Relaxed structures: Mg0.125Zn0.875O/Cd0.1875Zn0.8125O on Mg0.1875Zn0.8125O(10−10)

Each layer is strained to the substrate's lattice, and an alloy is one quasirandom cell.

Bulk Cd0.1875Zn0.8125O, strained in its (10-10) plane (3 Cd, 16 O and 13 Zn atoms), relaxed in r2SCAN+rVV10:
32
Lattice="10.422 0 0 0 6.458 0 0 -3.229 5.8636" pbc="T T T"
O 0.493 1.577 0.82
O 0.494 4.876 0.818
Zn 3.994 1.607 0.922
O 5.969 1.617 0.93
Zn 3.995 4.842 0.923
O 5.97 4.841 0.932
Zn 8.982 1.598 0.954
Zn 8.982 4.866 0.956
O 3.413 3.225 1.82
Zn 6.547 3.228 1.946
Cd 1.357 -0.003 1.981
O 3.55 -0.004 1.991
Zn 6.455 0.002 1.991
O 8.437 0.003 2.01
Cd 1.23 3.227 1.963
O 8.525 3.231 1.998
Zn 3.909 -0.002 3.946
O 5.886 0.002 3.902
Zn 9.049 0.006 3.899
Cd 3.904 3.226 3.906
O 6.086 3.231 3.868
Zn 9.046 3.235 3.925
O 0.591 -0.002 3.99
O 0.616 3.228 4.021
Zn 1.222 -1.599 4.915
Zn 6.524 -1.595 4.889
O 8.477 -1.6 4.902
Zn 1.221 1.595 4.912
Zn 6.524 1.599 4.89
O 8.478 1.61 4.903
O 3.202 -1.504 4.998
O 3.201 1.499 4.998

A superlattice of the two layers (6 Cd, 4 Mg, 64 O and 54 Zn atoms), relaxed in r2SCAN:
128
Lattice="10.422 0 0 0 6.458 0 0 0 22.9185" pbc="T T T"
Zn 3.885 1.631 0.938
O 5.866 1.615 0.862
Zn 9.097 1.629 0.902
Zn 3.885 4.83 0.937
O 5.866 4.848 0.863
Zn 9.097 4.835 0.903
O 0.645 1.612 0.992
O 0.645 4.848 0.992
Zn 6.501 0.003 1.829
O 8.474 0.003 1.843
Zn 6.484 3.232 1.832
Mg 1.285 0.001 1.864
O 3.253 0.001 1.86
Zn 1.289 3.23 1.883
O 3.27 3.23 1.904
O 8.457 3.232 1.853
O 0.671 0.002 3.711
Mg 3.894 0.002 3.716
O 5.854 0.003 3.694
Zn 9.111 0.003 3.718
O 0.65 3.231 3.74
O 5.877 3.231 3.708
Zn 9.097 3.233 3.723
Zn 3.897 3.231 3.767
Zn 1.289 1.611 4.649
Zn 6.502 1.608 4.648
Zn 1.289 4.851 4.649
Zn 6.502 4.855 4.648
O 3.274 1.598 4.661
O 8.475 1.613 4.659
O 3.274 4.864 4.662
O 8.475 4.852 4.66
O 0.655 1.63 6.5
Zn 3.897 1.635 6.531
O 5.877 1.621 6.526
Zn 9.1 1.613 6.532
O 0.655 4.831 6.5
Zn 3.897 4.826 6.531
O 5.877 4.841 6.526
Zn 9.1 4.852 6.532
Zn 1.287 0.002 7.387
O 3.271 0.001 7.447
Mg 1.282 3.231 7.409
Zn 6.496 0.002 7.473
O 8.469 0.003 7.474
O 3.245 3.23 7.483
Zn 6.508 3.231 7.488
O 8.484 3.232 7.481
O 0.658 0 9.239
Zn 3.883 0 9.314
O 5.862 0 9.346
Zn 9.109 0.002 9.347
O 0.684 3.229 9.255
Mg 3.871 3.229 9.339
O 5.832 3.229 9.348
Zn 9.13 3.231 9.36
Zn 1.286 1.602 10.185
Zn 1.286 4.856 10.186
O 3.277 1.608 10.272
Zn 6.496 1.621 10.278
O 8.455 1.617 10.274
Zn 6.496 4.837 10.278
O 8.455 4.844 10.274
O 3.276 4.851 10.272
O 0.511 1.576 11.947
O 0.511 4.881 11.947
Zn 3.995 1.582 12.101
Zn 3.995 4.875 12.101
O 5.971 1.613 12.194
Zn 8.998 1.591 12.172
O 5.97 4.841 12.194
Zn 8.997 4.868 12.172
O 3.386 3.229 12.943
Cd 1.201 3.228 13.133
O 3.518 -0.001 13.195
O 8.468 0 13.229
Zn 6.558 3.227 13.173
O 8.548 3.229 13.206
Cd 1.327 6.457 13.165
Zn 6.478 6.456 13.221
Cd 3.882 3.225 15.036
Zn 9.061 0.001 15.12
O 6.069 3.227 15.084
Zn 9.067 3.229 15.131
Zn 3.909 6.453 15.137
O 5.889 6.456 15.116
O 0.641 3.227 15.215
O 0.603 6.457 15.195
Zn 1.234 1.593 16.133
Zn 6.522 1.597 16.089
O 8.481 1.61 16.101
O 8.481 4.848 16.101
Zn 1.234 4.862 16.133
Zn 6.522 4.856 16.09
O 3.213 1.509 16.178
O 3.213 4.941 16.178
O 0.516 1.64 17.911
O 0.516 4.813 17.911
Zn 3.985 1.604 17.975
O 5.964 1.602 17.988
Zn 8.998 1.633 18.007
Zn 3.985 4.839 17.975
O 5.964 4.845 17.988
Zn 8.998 4.823 18.007
O 3.403 6.451 18.891
O 3.544 3.222 19.031
Zn 6.458 3.223 19.022
O 8.446 3.228 19.047
Zn 6.552 6.452 18.995
O 8.537 6.457 19.046
Cd 1.354 3.226 19.096
Cd 1.222 6.455 19.099
O 6.112 0 20.912
O 5.919 3.228 20.931
Zn 9.046 3.232 20.925
Zn 9.047 0.002 20.968
Zn 3.943 3.225 20.978
Cd 3.928 6.456 20.982
O 0.581 3.229 21.113
O 0.616 0 21.176
Zn 6.541 1.635 21.929
O 8.505 1.63 21.942
Zn 6.541 4.822 21.929
O 8.504 4.833 21.943
Zn 1.23 1.646 22.048
O 3.2 1.745 22.02
O 3.201 4.708 22.019
Zn 1.231 4.812 22.048
